Relaxed crystal structures

SrOsO3 (Pnma), relaxed in r2SCAN:
{"group": "Pnma", "cell": {"a": 5.563, "b": 7.907, "c": 5.611}, "sites": [["Sr", "4c", 0.0264, 0.25, 0.4964], ["Os", "4a", 0, 0, 0], ["O", "4c", 0.4955, 0.25, 0.5609], ["O", "8d", 0.2175, 0.5314, 0.7179]]}

SrOs2Si2 (I4/mmm), relaxed in r2SCAN:
{"group": "I4/mmm", "cell": {"a": 4.226, "c": 10.196}, "sites": [["Sr", "2a", 0, 0, 0], ["Os", "4d", 0, 0.5, 0.25], ["Si", "4e", 0, 0, 0.3583]]}

SrOs4B4 (P42/n), relaxed in r2SCAN:
{"group": "P4_2/n", "origin": 2, "cell": {"a": 7.621, "c": 3.994}, "sites": [["Sr", "2b", 0.25, 0.25, 0.75], ["Os", "8g", 0.6052, 0.1424, 0.1376], ["B", "8g", 0.5852, 0.0329, 0.6398]]}

SrOsIrSi2 (I-4m2), relaxed in r2SCAN:
{"group": "I-4m2", "cell": {"a": 4.187, "c": 10.301}, "sites": [["Sr", "2a", 0, 0, 0], ["Os", "2c", 0, 0.5, 0.25], ["Ir", "2d", 0, 0.5, 0.75], ["Si", "4e", 0, 0, 0.3611]]}

SrThOs4Si4 (P4/mmm), relaxed in r2SCAN:
{"group": "P4/mmm", "cell": {"a": 4.229, "c": 10.103}, "sites": [["Sr", "1a", 0, 0, 0], ["Th", "1d", 0.5, 0.5, 0.5], ["Os", "4i", 0, 0.5, 0.2623], ["Si", "2g", 0, 0, 0.3727], ["Si", "2h", 0.5, 0.5, 0.153]]}

SrRe3OsSi2 (Amm2), relaxed in r2SCAN:
{"group": "Amm2", "cell": {"a": 4.111, "b": 4.136, "c": 14.279}, "sites": [["Sr", "2a", 0, 0, 0], ["Re", "2b", 0.5, 0, 0.1902], ["Re", "2b", 0.5, 0, 0.8048], ["Re", "2a", 0, 0, 0.2985], ["Os", "2a", 0, 0, 0.6949], ["Si", "2b", 0.5, 0, 0.4058], ["Si", "2b", 0.5, 0, 0.5904]]}

SrOs2Be2 (I4/mmm), relaxed in SCAN:
{"group": "I4/mmm", "cell": {"a": 3.903, "c": 10.973}, "sites": [["Sr", "2a", 0, 0, 0], ["Os", "4d", 0, 0.5, 0.25], ["Be", "4e", 0, 0, 0.3497]]}

SrOs2Be2 (I4/mmm), relaxed in r2SCAN:
{"group": "I4/mmm", "cell": {"a": 4.056, "c": 10.725}, "sites": [["Sr", "2a", 0, 0, 0], ["Os", "4d", 0, 0.5, 0.25], ["Be", "4e", 0, 0, 0.3346]]}

SrThOs4B4 (F222), relaxed in r2SCAN:
{"group": "F222", "cell": {"a": 6.554, "b": 9.162, "c": 10.15}, "sites": [["Sr", "4a", 0, 0, 0], ["Th", "4c", 0.25, 0.25, 0.25], ["Os", "8g", 0, 0, 0.3641], ["Os", "8h", 0.25, 0.25, 0.8864], ["B", "8f", 0, 0.315, 0], ["B", "8i", 0.25, 0.93, 0.25]]}

SrThOs2Ir2Si4 (P-4m2), relaxed in r2SCAN:
{"group": "P-4m2", "cell": {"a": 4.185, "c": 10.114}, "sites": [["Sr", "1a", 0, 0, 0], ["Th", "1c", 0.5, 0.5, 0.5], ["Os", "2g", 0, 0.5, 0.2592], ["Ir", "2g", 0, 0.5, 0.7409], ["Si", "2e", 0, 0, 0.3726], ["Si", "2f", 0.5, 0.5, 0.1402]]}

SrThOs2Ir2B4 (F222), relaxed in r2SCAN:
{"group": "F222", "cell": {"a": 6.328, "b": 9.24, "c": 10.42}, "sites": [["Sr", "4a", 0, 0, 0], ["Th", "4c", 0.25, 0.25, 0.25], ["Os", "8g", 0, 0, 0.3655], ["Ir", "8h", 0.25, 0.25, 0.8834], ["B", "8f", 0, 0.3242, 0], ["B", "8i", 0.25, 0.9325, 0.25]]}

SrLaOs2Ir2Si4 (P-4m2), relaxed in r2SCAN:
{"group": "P-4m2", "cell": {"a": 4.189, "c": 10.246}, "sites": [["Sr", "1a", 0, 0, 0], ["La", "1c", 0.5, 0.5, 0.5], ["Os", "2g", 0, 0.5, 0.2545], ["Ir", "2g", 0, 0.5, 0.7454], ["Si", "2e", 0, 0, 0.3669], ["Si", "2f", 0.5, 0.5, 0.1415]]}

SrLaOs2Ir2Si4 (P4mm), relaxed in r2SCAN:
{"group": "P4mm", "cell": {"a": 4.242, "c": 9.867}, "sites": [["Sr", "1b", 0.5, 0.5, 0.253], ["La", "1a", 0, 0, 0.7581], ["Os", "2c", 0.5, 0, 0.0005], ["Ir", "1a", 0, 0, 0.3819], ["Ir", "1b", 0.5, 0.5, 0.6259], ["Si", "2c", 0.5, 0, 0.5048], ["Si", "1a", 0, 0, 0.1192], ["Si", "1b", 0.5, 0.5, 0.8848]]}

SrLaOs2Ir2Si4 (C222), relaxed in r2SCAN:
{"group": "C222", "cell": {"a": 5.92, "b": 10.216, "c": 5.919}, "sites": [["Sr", "2a", 0, 0, 0], ["La", "2c", 0.5, 0, 0.5], ["Os", "4k", 0.25, 0.25, 0.2501], ["Ir", "4k", 0.25, 0.25, 0.7504], ["Si", "4g", 0, 0.3639, 0], ["Si", "4h", 0, 0.1368, 0.5]]}
